Relaxed point defects in ScAlPt4 (I4/mmm)

Each is one defect in a periodic cell, named by the atoms that it adds and removes. Nearby atoms may have rearranged, and its site needn't be the most stable one. Unless it was free, the lattice is the bulk crystal's, which may come from another functional.

One interstitial H atom (Al4HPt16Sc4), relaxed in r2SCAN with the lattice free:
25
Lattice="4.0278 4.0278 -0.0104 2.0026 -2.032 11.429 0.0293 0.0294 -22.858" pbc="T T T"
Pt 2.028 0.038 -15.502
Pt 4.042 2.053 -15.492
Pt 4.011 2.115 -11.473
Pt 2.023 0.04 -11.413
H 4.749 0.744 -10.678
Sc 2.034 -1.972 -9.414
Pt 3.967 -0.038 -9.339
Pt 2.001 0.023 -7.314
Pt 4.023 2.04 -7.344
Al 4.033 0.027 -5.727
Al 6.035 2.03 -5.673
Pt 2.012 0.025 -4.073
Pt 4.026 2.039 -4.063
Pt 2.028 -1.977 -1.998
Sc 4.007 0.002 -1.995
Pt 2.014 0.02 0.016
Pt 4.089 2.007 -0.044
Pt 2.007 -1.999 2.009
Sc 4.01 0.004 1.998
Pt 1.997 -0.002 4.115
Pt 4.014 2.02 4.085
Al 6.019 2.013 5.706
Al 4.017 0.011 5.763
Sc 2.019 -1.987 9.449
Pt 4.015 0.009 9.445
